Relaxed structures: amorphous SiO2/HfO2 with an oxide layer of 50% Ce and 50% La

Each slab has the added oxide between SiO2 below and HfO2 above. Learned potentials melted, quenched and relaxed it. DFT then relaxed only its middle, for up to 12 steps.

A slab (Ce4Hf24La4O110Si24), relaxed in r2SCAN:
166
Lattice="10.5 0 0 0 10.5 0 0 0 29" pbc="T T F"
O 2.104 0.169 5.116
O 1.002 2.716 5.053
O 2.278 7.878 5.075
O 9.487 4.816 5.17
O 1.642 5.239 5.182
O 3.65 2.209 5.318
O 10.461 9.365 5.378
Si 0.465 4.179 5.595
Si 2.14 1.703 5.668
Si 1.547 9.244 5.657
O 7.857 9.764 5.724
O 6.905 5.936 5.818
O 4.192 6.049 5.76
Si 2.596 6.413 5.78
O 9.032 7.354 5.761
O 5.622 3.816 5.917
Si 8.516 5.862 6.032
O 6.033 1.217 6.09
Si 9.152 8.893 6.189
Si 4.952 2.414 6.266
Si 5.515 5.344 6.433
Si 6.982 0.121 6.792
O 0.287 3.91 7.186
O 2.01 1.713 7.304
O 2.138 6.531 7.335
O 1.738 9.137 7.26
O 8.753 5.523 7.596
O 6.092 9.52 7.622
O 8.085 0.843 7.776
O 4.447 2.524 7.816
O 9.304 9.105 7.825
O 5.449 5.414 8.069
O 3.814 0.083 8.184
Si 2.284 7.912 8.157
Si 3.244 1.565 8.346
Si 9.769 4.477 8.286
O 3.886 8.082 8.406
Si 4.805 9.402 8.593
Si 8.873 10.293 8.834
O 8.991 3.403 9.198
O 0.041 5.44 9.372
O 6.537 7.23 9.496
Si 5.823 5.761 9.591
O 1.487 7.895 9.554
O 2.695 1.862 9.807
O 9.919 0.431 9.905
O 7.807 9.571 9.858
O 5.202 9.728 10.136
O 6.94 4.726 10.161
Si 7.439 8.082 10.527
O 5.151 2.35 10.619
Si 8.175 3.795 10.57
O 4.566 5.715 10.574
O 8.887 7.289 10.625
Si 9.898 6.041 10.713
Si 3.636 2.046 11.116
Ce 6.467 0.792 11.163
Si 1.419 7.99 11.165
O 7.835 2.464 11.355
Si 10.311 0.189 11.526
O 9.144 4.814 11.504
O 0.504 9.213 11.6
O 0.636 6.566 11.665
O 2.826 7.865 11.878
O 6.748 8.329 11.927
O 3.822 0.719 12.047
O 2.904 3.156 12.02
O 0.754 1.238 12.244
La 3.263 5.4 12.284
O 8.895 0.008 12.357
La 4.604 8.996 12.927
O 6.551 0.319 13.301
Ce 2.397 1.515 13.812
Si 8.053 10.326 13.752
O 4.403 6.641 13.851
La 9.084 6.211 14.128
O 8.021 8.782 14.273
O 3.316 10.175 14.45
O 4.117 2.86 14.466
O 8.551 0.709 15.03
O 8.957 4.194 15.071
O 1.602 3.167 15.178
O 0.922 10.391 15.38
Si 4.342 6.755 15.47
O 0.368 6.068 15.554
O 3.389 7.966 15.908
O 5.864 7.104 15.989
La 7.4 2.688 16.06
O 4.102 5.337 16.231
O 8.448 6.871 16.158
Hf 7.281 8.588 16.18
Hf 3.493 3.258 16.262
Hf 0.182 4.055 16.296
O 5.823 9.992 16.276
Hf 2.629 9.822 16.372
O 3.294 1.252 16.629
Hf 10.061 0.404 16.666
O 9.599 2.379 16.88
O 9.108 9.147 17.036
Hf 10.143 7.137 17.248
O 5.315 3.069 17.372
O 2.038 4.07 17.602
O 1.288 8.283 17.68
O 1.091 0.661 17.914
O 7.133 1.153 17.947
O 7.222 4.82 17.935
O 10.196 5.174 17.936
Ce 5.556 6.101 18.222
O 6.565 8.444 18.187
Hf 5.5 10.317 18.196
O 3.565 9.588 18.409
Si 5.179 2.891 18.996
O 3.612 6.656 19.028
O 9.219 7.165 19.081
O 4.353 1.488 19.188
Hf 2.283 1.135 19.411
O 4.307 4.201 19.384
Hf 2.288 8.183 19.416
Hf 2.369 4.796 19.455
Ce 8.655 4.918 19.55
O 9.103 10.138 19.622
Hf 8.101 1.32 19.702
O 9.226 2.93 19.74
Hf 7.944 8.529 19.695
O 6.467 2.864 19.996
O 1.624 2.957 20.05
O 1.284 6.456 20.063
O 6.73 6.537 20.061
O 6.479 10.13 20.081
O 1.543 9.954 20.174
O 2.536 1.263 21.74
O 7.783 1.259 21.728
O 2.54 4.761 21.747
O 7.786 4.766 21.731
O 2.537 8.256 21.74
O 7.785 8.258 21.735
O 0.012 1.262 21.93
O 5.257 1.252 21.928
O 0.013 4.758 21.934
O 5.262 4.755 21.937
O 0.011 8.26 21.928
O 5.26 8.252 21.934
Hf 1.13 3.01 22.229
Hf 6.373 3.004 22.212
Hf 1.131 6.509 22.225
Hf 6.379 6.505 22.222
Hf 1.128 10.009 22.22
Hf 6.374 10.005 22.217
Hf 3.792 1.251 23.325
Hf 9.039 1.259 23.314
Hf 3.795 4.752 23.33
Hf 9.04 4.758 23.317
Hf 3.792 8.251 23.325
Hf 9.043 8.259 23.317
O 2.501 3.004 23.703
O 4.944 2.998 23.747
O 7.748 3.011 23.68
O 10.188 3.007 23.749
O 2.5 6.511 23.702
O 7.75 6.51 23.696
O 10.19 6.511 23.743
O 2.501 10.008 23.691
O 7.748 10.015 23.686
O 10.19 10.009 23.743
O 4.944 6.501 23.752
O 4.943 10.001 23.75

A slab (Ce4Hf24La4O110Si24), relaxed in r2SCAN:
166
Lattice="10.5 0 0 0 10.5 0 0 0 30" pbc="T T F"
O 3.56 4.599 5.405
O 1.228 3.155 5.608
O 5.62 2.829 5.731
O 6.222 5.467 5.659
O 1.014 5.761 5.758
O 0.452 0.403 6.002
O 6.392 0.08 6.116
Si 5.069 4.354 6.051
Si 2.032 4.522 6.057
O 8.871 6.285 6.073
O 6.923 8.059 6.18
O 0.21 8.219 6.263
Si 7.275 6.494 6.414
Si 0.953 1.858 6.569
Si 10.4 6.647 6.559
Si 6.131 1.59 6.683
Si 10.399 9.663 6.935
Si 7.186 9.444 6.995
O 8.786 9.761 7.105
O 2.431 1.623 7.178
O 7.603 1.926 7.242
O 10.278 2.245 7.623
O 4.848 4.446 7.658
O 2.263 4.556 7.669
O 5.017 1.381 7.837
O 8.531 4.134 7.998
O 7.056 6.276 8.006
Si 8.781 2.547 8.13
O 0.083 6.417 8.169
Si 3.51 1.493 8.37
O 0.661 9.747 8.381
O 6.623 9.384 8.53
Si 3.548 4.322 8.627
O 2.79 8.045 8.569
Si 7.683 5.137 8.936
Si 2.086 9.321 9.075
O 3.064 0.186 9.18
O 3.448 2.837 9.275
O 8.75 1.978 9.662
Si 10.29 6.228 9.754
O 6.668 4.325 9.869
O 3.656 5.272 9.906
O 8.73 5.767 10.01
Si 6.447 9.676 10.106
O 5.509 0.452 10.538
O 0.667 5.053 10.461
O 1.662 9.45 10.636
O 10.394 7.546 10.7
O 7.93 10.084 10.684
O 5.938 8.386 10.935
Si 8.675 1.002 10.957
Si 3.93 5.04 11.488
O 10.123 0.527 11.571
Ce 4.011 1.444 11.619
O 4.873 3.726 11.764
Si 0.983 10.187 11.825
Ce 7.227 3.926 11.903
O 4.57 6.417 12.047
O 7.875 1.795 12.106
Si 0.927 4.822 12.076
O 2.541 4.629 12.232
Si 10.313 7.581 12.342
Si 5.062 7.965 12.26
O 3.906 9.118 12.469
O 2.021 0.659 12.615
O 0.149 3.56 12.679
O 0.486 6.199 12.845
O 8.901 7.921 12.937
O 0.797 8.887 12.865
O 4.733 1.57 13.519
O 7.207 4.994 13.51
O 5.981 7.997 13.589
La 7.771 9.711 13.817
Hf 2.692 9.199 14.114
Ce 0.322 2.003 14.382
O 2.944 7.258 14.434
O 9.156 0.933 14.653
Si 4.998 1.144 15.09
O 6.555 0.843 15.23
O 4.08 10.255 15.223
O 1.448 10.408 15.159
La 6.537 6.342 15.263
O 7.831 8.325 15.777
O 1.827 2.532 15.856
Si 2.734 6.519 15.875
O 9.873 3.179 16.077
O 1.565 5.432 16.104
O 4.44 2.191 16.198
O 4.188 5.88 16.333
O 6.509 4.239 16.416
O 2.146 7.922 16.622
La 7.988 2.029 16.779
Ce 2.562 0.682 16.883
Hf 0.938 3.879 17.21
O 9.68 0.042 17.315
Hf 4.878 4.073 17.452
Hf 8.416 8.961 17.53
O 7.057 10.39 17.913
Si 1.318 7.989 18.026
O 10.239 7.622 18.084
O 3.89 0.21 18.406
O 1.411 1.927 18.447
O 2.754 4.247 18.396
O 5.631 2.487 18.636
O 10.148 4.581 18.617
O 1.466 9.53 18.597
O 7.6 7.518 18.68
O 5.597 5.22 18.992
O 2.278 7.125 19.008
Hf 10.367 0.448 19.163
O 9.197 2.043 19.188
Hf 5.746 0.364 19.314
O 5.344 8.883 19.804
O 9.342 9.36 19.872
Hf 6.026 6.967 19.958
Hf 2.474 5.383 20.127
Hf 9.377 7.415 20.134
Hf 2.503 2.329 20.257
Hf 9.613 3.62 20.262
La 3.087 9.07 20.427
Hf 5.987 3.26 20.501
O 6.91 1.329 20.611
O 1.175 3.819 20.65
O 7.737 4.085 20.575
O 3.917 3.792 20.655
O 0.986 0.956 20.82
O 4.045 0.974 20.811
O 0.551 6.422 20.789
O 4.08 6.568 20.81
O 7.72 6.597 20.914
O 5.904 2.479 22.449
O 2.418 7.724 22.445
O 5.911 7.728 22.445
O 2.402 2.475 22.452
O 9.396 2.482 22.453
O 9.404 7.729 22.451
O 2.41 5.197 22.645
O 5.91 5.2 22.647
O 2.407 10.449 22.641
O 5.911 10.453 22.64
O 9.409 10.452 22.643
O 9.41 5.203 22.655
Hf 0.658 1.065 22.934
Hf 4.158 1.067 22.93
Hf 7.658 1.071 22.932
Hf 0.662 6.313 22.934
Hf 4.162 6.316 22.931
Hf 7.659 6.319 22.937
Hf 2.408 3.729 24.037
Hf 5.907 3.729 24.037
Hf 9.406 3.73 24.041
Hf 2.412 8.977 24.03
Hf 5.911 8.981 24.029
Hf 9.409 8.982 24.035
O 0.652 2.433 24.407
O 4.157 2.435 24.404
O 7.651 2.437 24.41
O 0.667 7.684 24.401
O 4.166 7.686 24.403
O 7.656 7.688 24.409
O 0.662 4.875 24.467
O 4.156 4.879 24.463
O 7.657 4.88 24.467
O 0.66 10.124 24.46
O 4.159 10.128 24.455
O 7.662 10.131 24.457

A slab (Ce4Hf24La4O110Si24), relaxed in r2SCAN:
166
Lattice="10.5 0 0 0 10.5 0 0 0 30" pbc="T T F"
O 8.038 7.598 5.486
O 9.515 9.741 5.509
O 1.297 8.131 5.572
O 1.598 0.231 5.736
O 1.614 5.299 5.689
O 8.597 4.931 5.872
O 2.584 2.646 5.985
O 6.602 9.758 5.965
Si 8.099 9.102 6.116
Si 0.568 9.525 6.069
O 4.185 0.449 6.447
Si 8.619 6.443 6.45
Si 1.216 6.733 6.412
O 0.085 3.268 6.484
Si 1.607 3.85 6.493
Si 2.69 1.112 6.568
Si 9.147 3.828 6.947
O 10.165 6.702 6.852
O 7.977 2.748 7.113
Si 5.559 10.349 7.105
O 2.138 6.81 7.747
O 8.351 9.051 7.728
O 0.426 9.484 7.695
O 7.773 6.522 7.823
O 6.371 1.012 7.852
O 2.039 4.202 8.012
O 2.243 1.185 8.138
O 9.152 0.88 8.313
Si 7.746 1.691 8.309
O 5.19 9.317 8.336
O 9.245 4.48 8.455
Si 9.56 9.828 8.483
Si 2.451 5.575 8.76
Si 8.066 5.465 9.003
O 4.051 5.562 9.005
O 6.657 4.666 9.082
Si 2.455 1.194 9.754
O 7.469 2.176 9.847
Si 4.964 10.007 9.82
O 4.06 0.826 9.867
Si 5.376 5.269 9.853
O 9.698 9.13 9.953
O 1.725 5.927 10.15
O 5.946 6.736 10.335
O 1.74 10.339 10.345
O 8.614 6.058 10.376
O 2.002 2.505 10.518
O 6.337 10.444 10.557
O 4.321 8.787 10.704
Ce 1.525 8.329 10.758
Si 6.889 1.383 11.146
O 4.943 4.328 11.071
Si 5.181 7.605 11.466
Ce 8.513 7.791 11.554
La 1.536 4.288 11.923
O 0.091 7.453 11.989
O 8.099 0.915 12.082
O 5.867 2.213 12.105
O 4.053 6.622 12.065
Si 5.032 3.576 12.501
O 6.336 8.113 12.456
O 2.405 8.336 12.793
O 3.542 3.333 13.084
O 9.037 9.284 13.212
O 10.229 4.453 13.251
Si 3.284 7.079 13.447
Si 8.231 0.171 13.514
O 8.404 6.457 13.547
O 5.779 4.537 13.612
O 2.206 5.982 13.929
Si 9.169 5.133 14.243
O 6.847 10.237 14.267
La 0.404 8.023 14.421
O 9.001 1.207 14.458
O 4.497 7.241 14.517
O 8.035 4.048 14.726
Ce 6.819 7.92 14.862
Si 6.48 4.301 15.105
O 2.595 8.87 15.267
La 3.064 3.581 15.464
O 3.246 1.005 15.634
O 9.882 5.779 15.579
O 5.597 3.074 15.706
O 8.849 8.193 15.719
O 0.659 10.407 15.795
Si 2.268 10.273 16.025
La 5.609 0.679 16.067
O 6.497 5.617 16.142
O 0.782 2.704 16.174
Hf 9.648 1.251 16.266
O 5.569 8.848 16.299
O 3.466 5.451 16.691
Ce 3.629 7.414 16.719
O 0.944 7.549 17.032
O 8.049 0.257 17.15
Hf 9.523 7.015 17.204
O 8.771 2.752 17.272
O 2.569 9.855 17.596
Si 1.076 2.713 17.754
O 7.558 7.604 17.797
O 2.663 2.957 17.995
O 0.458 1.287 18.315
Hf 6.725 5.895 18.322
O 6.004 0.693 18.536
O 5.144 7.136 18.544
O 6.466 3.824 18.558
O 0.596 4.01 18.643
O 9.683 8.638 18.615
Hf 7.718 2.073 18.737
Hf 1.256 8.819 18.685
Hf 7.698 9.428 18.721
O 8.847 5.631 18.754
O 2.555 7.433 19.162
O 8.667 0.413 19.616
Hf 2.46 3.905 19.866
O 9.195 2.767 20.065
Hf 9.859 4.601 20.132
O 3.944 5.232 20.061
O 4.057 2.475 20.205
O 3.979 9.421 20.234
Hf 5.035 0.545 20.306
Hf 10.421 0.939 20.299
Hf 5.496 3.922 20.301
Hf 4.169 7.45 20.253
O 6.508 5.745 20.478
O 6.596 9.471 20.492
O 0.987 9.717 20.477
O 1.156 5.441 20.604
O 6.585 2.212 20.664
O 1.303 2.409 20.68
O 2.922 0.592 22.236
O 8.172 0.592 22.24
O 2.92 4.092 22.238
O 8.172 4.092 22.242
O 2.922 7.592 22.235
O 8.174 7.591 22.241
O 0.394 0.592 22.429
O 5.644 0.592 22.433
O 0.392 4.093 22.433
O 5.642 4.09 22.432
O 0.393 7.593 22.432
O 5.646 7.591 22.432
Hf 1.508 2.343 22.72
Hf 6.76 2.342 22.725
Hf 1.508 5.843 22.719
Hf 6.759 5.84 22.723
Hf 1.509 9.342 22.717
Hf 6.76 9.341 22.722
Hf 4.172 0.59 23.822
Hf 9.425 0.591 23.823
Hf 4.171 4.09 23.823
Hf 9.422 4.091 23.826
Hf 4.173 7.591 23.82
Hf 9.423 7.592 23.825
O 0.07 2.34 24.246
O 2.877 2.344 24.195
O 5.319 2.341 24.25
O 8.129 2.344 24.2
O 0.069 5.842 24.247
O 2.876 5.846 24.193
O 5.317 5.84 24.245
O 8.127 5.843 24.199
O 0.071 9.342 24.245
O 2.878 9.345 24.192
O 5.319 9.34 24.245
O 8.128 9.344 24.198

A slab (Ce4Hf24La4O110Si24), relaxed in r2SCAN:
166
Lattice="10.5 0 0 0 10.5 0 0 0 29" pbc="T T F"
O 3.55 8.438 5.113
O 6.117 7.909 5.174
O 8.722 7.001 5.346
O 0.806 8.001 5.307
O 2.307 5.9 5.554
Si 2.321 7.546 5.735
O 5.354 0.035 5.772
O 6.654 5.325 5.815
Si 4.986 8.916 5.8
Si 7.18 6.887 5.905
O 6.625 2.439 6.177
Si 10.06 7.42 6.211
O 7.717 10.283 6.641
Si 6.469 0.862 6.697
O 0.992 3.598 6.748
Si 6.401 3.985 6.758
Si 1.484 5.181 6.803
O 0.138 6.085 6.972
O 4.889 4.062 7.327
O 2.421 7.739 7.35
O 9.618 8.591 7.263
O 7.299 7.582 7.391
O 4.834 8.659 7.406
Si 8.091 9.01 7.628
O 7.447 4.266 7.957
O 2.571 5.163 8.028
Si 1.266 2.675 8.083
O 0.709 1.144 8.195
Si 3.432 8.661 8.2
O 2.777 10.134 8.193
O 6.251 1.048 8.322
O 2.889 2.609 8.274
Si 3.678 4.028 8.394
O 7.845 9.587 9.092
Si 1.599 0.224 9.247
O 0.34 3.359 9.281
Si 7.389 0.602 9.441
O 8.717 1.552 9.408
Si 7.679 5.046 9.367
O 8.588 6.377 9.405
O 3.895 7.801 9.461
O 4.012 4.221 9.979
O 6.26 5.39 10.025
Si 9.494 2.801 10.084
O 0.652 9.765 10.167
O 8.434 3.965 10.281
O 2.235 1.158 10.414
O 0.312 6.285 10.833
Si 9.31 6.811 10.82
O 6.828 0.576 10.931
Si 4.277 7.813 11.01
Si 5.14 4.874 11.056
O 9.187 8.42 11.054
La 1.74 4.683 11.421
O 5.476 8.831 11.363
O 4.367 6.27 11.537
O 10.092 2.565 11.562
O 2.922 8.437 11.556
Si 10.311 9.428 11.564
O 4.433 0.85 11.664
Si 2.888 1.223 11.911
Si 5.713 10.377 11.882
O 8.42 6.195 12.017
O 5.46 3.892 12.243
O 9.693 0.197 12.383
O 2.588 2.653 12.543
O 0.704 8.615 12.705
Si 9.56 1.769 12.913
Si 2.284 8.94 12.909
O 2.305 0.077 12.952
O 6.08 10.439 13.422
O 8.103 2.084 13.523
O 1.595 5.121 13.521
O 6.447 6.481 13.643
Si 8.061 6.512 13.569
O 0.038 2.284 14.091
O 8.707 7.904 14.122
O 3.04 8.312 14.161
Ce 5.52 2.685 14.3
O 8.848 5.386 14.437
O 3.963 4.261 14.778
O 3.842 1.542 14.88
Ce 2.028 3.174 14.87
La 0.407 6.701 14.858
La 7.544 9.788 15.025
Ce 5.008 6.259 15.133
La 8.778 3.424 15.573
O 6.356 4.564 15.75
Ce 2.917 10.14 15.736
O 6.621 1.503 15.795
O 5.973 8.218 15.788
O 0.634 4.564 15.909
O 1.477 1.137 15.993
O 1.217 8.582 15.996
O 4.835 6.396 17.402
O 4.781 10.137 17.436
O 10.124 6.592 17.527
O 10.109 2.907 17.611
O 4.948 2.991 17.639
O 7.387 9.923 17.561
O 2.176 3.105 17.671
O 7.506 3.086 17.697
O 2.125 6.471 17.674
O 7.338 6.512 17.732
O 10.15 10.074 17.68
Hf 6.104 1.298 17.854
Hf 6.138 4.707 17.945
Hf 6.114 8.212 17.855
O 2.2 10.024 17.855
Hf 0.843 1.267 18.025
Hf 0.862 4.789 17.957
Hf 0.831 8.282 17.991
Hf 3.536 3.028 19.182
Hf 3.47 6.484 19.169
Hf 8.746 6.541 19.175
O 4.636 8.233 19.249
Hf 8.74 10.014 19.181
Hf 8.791 2.998 19.251
Hf 3.61 10.037 19.261
O 4.675 1.258 19.422
O 4.652 4.796 19.382
O 9.879 4.781 19.354
O 9.854 8.271 19.445
O 7.351 1.242 19.547
O 9.889 1.26 19.527
O 2.136 1.317 19.643
O 7.339 8.3 19.613
O 7.361 4.749 19.651
O 2.127 4.773 19.655
O 2.125 8.223 19.652
O 3.255 3.024 21.319
O 8.505 3.021 21.317
O 3.256 6.513 21.317
O 8.505 6.518 21.317
O 3.259 10.014 21.313
O 8.511 10.016 21.316
O 0.726 3.017 21.508
O 5.976 3.018 21.511
O 0.727 6.515 21.508
O 5.977 6.516 21.513
O 0.731 10.017 21.515
O 5.982 10.015 21.505
Hf 1.843 1.268 21.798
Hf 7.094 1.268 21.793
Hf 1.846 4.767 21.799
Hf 7.095 4.767 21.799
Hf 1.846 8.265 21.795
Hf 7.097 8.266 21.799
Hf 4.508 3.016 22.904
Hf 9.757 3.017 22.902
Hf 4.508 6.514 22.905
Hf 9.759 6.516 22.902
Hf 4.511 10.014 22.897
Hf 9.758 10.015 22.904
O 0.402 1.268 23.326
O 3.211 1.269 23.268
O 5.652 1.264 23.318
O 8.459 1.27 23.27
O 0.406 4.764 23.325
O 3.212 4.774 23.278
O 5.656 4.763 23.329
O 8.463 4.774 23.275
O 0.407 8.264 23.325
O 3.215 8.267 23.267
O 5.657 8.268 23.325
O 8.465 8.268 23.274

A slab (Ce4Hf24La4O110Si24), relaxed in r2SCAN:
166
Lattice="10.5 0 0 0 10.5 0 0 0 30" pbc="T T F"
O 10.174 3.996 5.481
O 0.719 6.55 5.549
O 10.313 9.225 5.641
O 7.575 3.194 5.783
O 9.475 1.37 5.872
O 2.319 4.42 5.859
O 6.128 1.006 5.959
O 4.923 3.544 6.133
Si 0.816 5 6.113
Si 9.132 2.937 6.189
Si 0.765 8.012 6.252
O 2.261 8.677 6.312
O 4.152 6.164 6.401
Si 10.264 0.127 6.526
Si 6.217 2.586 6.46
O 5.412 8.695 6.535
Si 3.755 4.588 6.632
O 3.888 0.28 6.712
O 1.303 0.606 6.742
Si 5.433 10.312 6.853
Si 2.505 10.096 7.114
Si 4.936 7.294 7.278
O 0.504 5.069 7.711
O 6.242 6.45 7.725
O 9.269 3.171 7.793
O 0.287 7.834 7.797
O 9.679 10.195 7.988
O 6.409 2.52 8.085
O 8.171 8.088 8.146
O 3.454 4.271 8.196
O 6.099 10.469 8.336
Si 9.619 8.668 8.546
Si 9.75 4.507 8.578
O 4.032 7.667 8.582
O 8.523 5.543 8.705
Si 7.463 6.754 8.718
O 2.544 9.824 8.707
Si 6.594 1.3 9.146
Si 2.982 8.463 9.52
O 8.115 1.28 9.602
Si 3.439 3.951 9.785
O 2.331 2.766 10.048
O 0.131 4.949 9.989
O 1.835 7.411 10.023
O 9.872 8.754 10.126
O 6.995 7.078 10.237
O 5.013 3.75 10.269
O 5.468 1.085 10.38
Si 1.323 5.936 10.63
O 2.793 5.168 10.662
O 3.844 9.138 10.711
O 10.107 2.501 10.91
Si 8.719 1.647 11.057
Si 1.253 2.337 11.22
Si 4.97 10.21 11.194
O 6.379 9.409 11.304
O 1.48 0.738 11.408
Si 6.005 3.524 11.575
Si 7.009 7.962 11.603
O 9.132 0.247 11.747
O 7.384 2.495 11.665
Si 9.689 9.206 11.683
O 6.701 4.907 12.006
O 0.8 6.13 12.15
O 8.522 8.153 12.188
O 4.383 0.133 12.638
O 1.65 3.037 12.635
O 0.443 8.903 12.641
O 4.979 3.105 12.737
O 6.186 7.255 12.804
Ce 1.931 0.091 13.342
Si 6.587 5.777 13.385
Ce 3.156 4.101 13.948
O 7.64 0.125 13.987
La 5.787 1.338 14.035
Ce 10.336 6.556 14.021
O 8.004 5.767 14.194
O 5.427 5.245 14.403
O 10.322 0.137 14.632
O 3.439 1.922 14.59
O 1.921 5.636 14.751
O 2.561 9.388 14.873
Si 8.794 0.505 15.011
O 8.641 2.087 15.519
O 10.158 7.642 15.688
O 10.48 4.613 16.131
O 5.306 0.731 16.344
O 1.272 1.555 16.277
O 3.141 3.886 16.257
La 4.447 8.746 16.333
La 6.894 5.157 16.425
O 6.46 7.512 16.469
O 8.424 10.283 16.465
Hf 3.303 1.789 16.611
La 0.793 9.576 16.571
Hf 10.276 2.765 16.786
Hf 1.812 5.173 16.974
O 6.257 3.069 17.229
O 2.894 6.981 17.184
O 2.926 10.432 17.442
Hf 7.102 1.172 17.527
Ce 8.062 8.204 17.664
O 8.497 6.01 18.084
O 8.945 2.136 18.19
O 1.122 3.417 18.159
O 5.207 5.417 18.348
O 9.875 9.166 18.381
O 3.753 2.413 18.549
O 6.809 9.876 18.518
O 4.473 8.673 18.647
O 2.339 5.266 19.052
Hf 3.8 6.618 19.06
Hf 5.521 3.532 19.177
O 6.703 1.798 19.453
Hf 3.044 10.345 19.461
O 1.784 8.855 19.65
Hf 2.355 3.17 19.832
O 7.217 7.547 19.807
O 1.757 1.243 19.926
O 7.184 4.227 20.055
Hf 8.407 5.852 20.108
Hf 8.522 2.411 20.193
Hf 5.849 9.01 20.183
Hf 10.466 9.27 20.238
O 4.648 0.184 20.58
O 9.501 0.586 20.632
O 4.141 3.929 20.582
O 9.636 4.076 20.583
O 9.744 7.465 20.641
O 4.587 7.501 20.715
O 2.973 2.302 22.289
O 8.224 2.304 22.293
O 2.965 5.788 22.291
O 8.215 5.788 22.293
O 2.972 9.292 22.29
O 8.224 9.292 22.291
O 0.248 2.294 22.483
O 5.499 2.297 22.486
O 0.241 5.791 22.488
O 5.491 5.796 22.492
O 0.248 9.289 22.48
O 5.494 9.293 22.487
Hf 4.383 0.547 22.775
Hf 9.634 0.541 22.773
Hf 4.378 4.045 22.778
Hf 9.624 4.041 22.779
Hf 4.378 7.544 22.779
Hf 9.629 7.54 22.776
Hf 1.715 2.293 23.871
Hf 6.966 2.297 23.876
Hf 1.71 5.789 23.875
Hf 6.961 5.794 23.879
Hf 1.714 9.289 23.871
Hf 6.964 9.294 23.873
O 3.006 0.545 24.24
O 8.257 0.546 24.24
O 3.002 4.043 24.249
O 3.002 7.542 24.246
O 8.254 7.542 24.244
O 0.567 0.539 24.298
O 5.817 0.545 24.301
O 0.56 4.04 24.305
O 5.81 4.045 24.307
O 8.251 4.045 24.254
O 0.563 7.542 24.303
O 5.813 7.548 24.309
